Relaxed structures from a DFT study of SiClN(CH3)2 adsorbed on Si-terminated CoSi2(111)

They can include metastable forms and reference structures, such as a clean host or a free molecule. Learned potentials proposed many of the starting structures, and made any amorphous part.

A slab (C2ClCo36H6NSi73), relaxed in rev-vdW-DF2 with the first 54 atoms held:
119
Lattice="11.3475 0 0 -5.6737 9.8272 0 0 0 27.5" pbc="T T F"
Si 0 2.184 6
Si 3.783 2.184 6
Si 7.565 2.184 6
Si -1.891 5.46 6
Si 1.891 5.46 6
Si 5.674 5.46 6
Si -3.782 8.735 6
Si 0 8.735 6
Si 3.783 8.735 6
Co 1.891 1.092 6.772
Co 5.674 1.092 6.772
Co 9.456 1.092 6.772
Co 0 4.368 6.772
Co 3.783 4.368 6.772
Co 7.565 4.368 6.772
Co -1.891 7.643 6.772
Co 1.891 7.643 6.772
Co 5.674 7.643 6.772
Si 0 0 7.544
Si 3.783 0 7.544
Si 7.565 0 7.544
Si -1.891 3.276 7.544
Si 1.891 3.276 7.544
Si 5.674 3.276 7.544
Si -3.783 6.552 7.544
Si 0 6.552 7.544
Si 3.783 6.552 7.544
Si 1.891 1.092 9.088
Si 5.674 1.092 9.088
Si 9.456 1.092 9.088
Si 0 4.368 9.088
Si 3.783 4.368 9.088
Si 7.565 4.368 9.088
Si -1.891 7.643 9.088
Si 1.891 7.643 9.088
Si 5.674 7.643 9.088
Co 0 0 9.861
Co 3.783 0 9.861
Co 7.565 0 9.861
Co -1.891 3.276 9.861
Co 1.891 3.276 9.861
Co 5.674 3.276 9.861
Co -3.783 6.552 9.861
Co 0 6.552 9.861
Co 3.783 6.552 9.861
Si 0 2.184 10.633
Si 3.783 2.184 10.633
Si 7.565 2.184 10.633
Si -1.891 5.46 10.633
Si 1.891 5.46 10.633
Si 5.674 5.46 10.633
Si -3.782 8.735 10.633
Si 0 8.735 10.633
Si 3.783 8.735 10.633
Si -1.862 3.256 12.188
Si 1.926 3.258 12.194
Si 5.7 3.261 12.191
Si -3.758 6.536 12.193
Si 0.034 6.534 12.191
Si 3.807 6.535 12.176
Si -5.654 9.806 12.195
Si -1.862 9.814 12.193
Si 1.919 9.807 12.189
Co 0.027 2.169 12.931
Co 3.815 2.169 12.942
Co 7.589 2.166 12.939
Co -1.866 5.444 12.936
Co 1.922 5.436 12.942
Co 5.696 5.446 12.943
Co -3.757 8.723 12.935
Co 0.022 8.722 12.937
Co 3.804 8.714 12.958
Si 1.914 1.084 13.71
Si 5.701 1.077 13.723
Si 9.475 1.072 13.702
Si 0.024 4.355 13.711
Si 3.806 4.358 13.722
Si 7.585 4.353 13.703
Si -1.872 7.631 13.71
Si 1.91 7.627 13.704
Si 5.692 7.631 13.708
Si 0.014 2.175 15.244
Si -1.891 5.442 15.241
Si 5.712 5.441 15.247
Si -3.77 8.729 15.245
Si -0.007 8.739 15.248
Si 3.821 2.185 15.257
Si 7.582 2.182 15.253
Si 1.921 5.449 15.259
Si 3.753 8.688 15.288
Co 1.919 1.096 16.013
Co 5.711 1.07 16.04
Co 9.466 1.072 15.995
Co 0.012 4.355 16.016
Co 3.807 4.379 16.035
Co 7.582 4.358 16.015
Co -1.889 7.642 16.02
Co 1.808 7.62 16.043
Co 5.684 7.638 16.007
Si 0.023 0.011 16.636
Si 3.785 0.003 16.686
Si -1.878 3.252 16.683
Si 1.901 3.273 16.678
Si 5.687 3.26 16.696
Si -0.068 6.512 16.676
Si -3.775 6.55 16.682
Si 7.602 0.013 16.789
Si 3.892 6.527 16.822
Si 2.194 7.453 18.181
N 2.102 9.225 18.747
H -0.018 9.082 18.923
H 4.191 9.508 19.003
H 6.365 0.782 19.514
C 0.831 9.519 19.467
C 3.254 9.753 19.518
H 8.844 1.021 19.596
Cl 1.594 6.343 19.845
H 0.87 9.095 20.48
H 3.258 9.306 20.525

A slab (C2ClCo36H6NSi73), relaxed in rev-vdW-DF2 with the first 54 atoms held:
119
Lattice="11.3475 0 0 -5.6737 9.8272 0 0 0 27.5" pbc="T T F"
Si 0 2.184 6
Si 3.783 2.184 6
Si 7.565 2.184 6
Si -1.891 5.46 6
Si 1.891 5.46 6
Si 5.674 5.46 6
Si -3.782 8.735 6
Si 0 8.735 6
Si 3.783 8.735 6
Co 1.891 1.092 6.772
Co 5.674 1.092 6.772
Co 9.456 1.092 6.772
Co 0 4.368 6.772
Co 3.783 4.368 6.772
Co 7.565 4.368 6.772
Co -1.891 7.643 6.772
Co 1.891 7.643 6.772
Co 5.674 7.643 6.772
Si 0 0 7.544
Si 3.783 0 7.544
Si 7.565 0 7.544
Si -1.891 3.276 7.544
Si 1.891 3.276 7.544
Si 5.674 3.276 7.544
Si -3.783 6.552 7.544
Si 0 6.552 7.544
Si 3.783 6.552 7.544
Si 1.891 1.092 9.088
Si 5.674 1.092 9.088
Si 9.456 1.092 9.088
Si 0 4.368 9.088
Si 3.783 4.368 9.088
Si 7.565 4.368 9.088
Si -1.891 7.643 9.088
Si 1.891 7.643 9.088
Si 5.674 7.643 9.088
Co 0 0 9.861
Co 3.783 0 9.861
Co 7.565 0 9.861
Co -1.891 3.276 9.861
Co 1.891 3.276 9.861
Co 5.674 3.276 9.861
Co -3.783 6.552 9.861
Co 0 6.552 9.861
Co 3.783 6.552 9.861
Si 0 2.184 10.633
Si 3.783 2.184 10.633
Si 7.565 2.184 10.633
Si -1.891 5.46 10.633
Si 1.891 5.46 10.633
Si 5.674 5.46 10.633
Si -3.782 8.735 10.633
Si 0 8.735 10.633
Si 3.783 8.735 10.633
Si 3.807 0.002 12.198
Si -1.863 3.256 12.185
Si 1.919 3.261 12.177
Si 5.692 3.265 12.199
Si 0.017 6.542 12.183
Si 3.809 6.535 12.177
Si 7.576 6.529 12.198
Si -5.62 9.796 12.189
Si 1.922 9.813 12.185
Co 0.034 2.151 12.93
Co 7.586 2.172 12.941
Co -1.879 5.448 12.937
Co 1.913 5.447 12.924
Co 0.016 8.73 12.937
Co 3.828 8.723 12.929
Co 3.795 2.19 12.97
Co 5.675 5.445 12.97
Co -3.732 8.706 12.953
Si 1.917 1.068 13.73
Si 5.685 1.086 13.711
Si 9.474 1.082 13.695
Si 0.016 4.351 13.65
Si 7.576 4.361 13.711
Si 1.913 7.638 13.65
Si 5.707 7.634 13.73
Si 3.786 4.366 13.751
Si -1.849 7.619 13.758
Si 0.018 2.126 15.226
Si 1.878 5.467 15.204
Si 3.842 8.749 15.226
Si 3.78 2.209 15.294
Si 7.579 2.176 15.25
Si -1.881 5.438 15.256
Si 5.651 5.449 15.294
Si -3.705 8.691 15.272
Si 0.024 8.738 15.256
Co -0.003 4.314 15.912
Co 1.937 7.673 15.912
Co 1.927 1.046 16.042
Co 5.669 1.1 16.016
Co 9.479 1.079 16.01
Co 7.556 4.368 16.016
Co 5.731 7.636 16.042
Co 3.738 4.394 16.126
Co -1.789 7.585 16.107
Si 7.574 0.012 16.631
Si 9.451 3.263 16.632
Si 1.818 3.187 16.721
Si 5.683 3.271 16.691
Si -3.734 6.545 16.722
Si 3.823 6.66 16.721
Si -5.654 9.816 16.691
Si -1.861 9.789 16.722
Si 0.156 6.462 16.78
Si 2.647 5.024 18.092
N 1.029 5.959 18.568
H -0.115 4.177 18.84
H 2.004 7.839 18.839
C 0.106 5.106 19.38
C 1.308 7.186 19.378
H -0.831 5.661 19.542
H 0.36 7.722 19.539
Cl 3.415 4.58 19.985
H 1.737 6.902 20.35
H 0.567 4.874 20.35
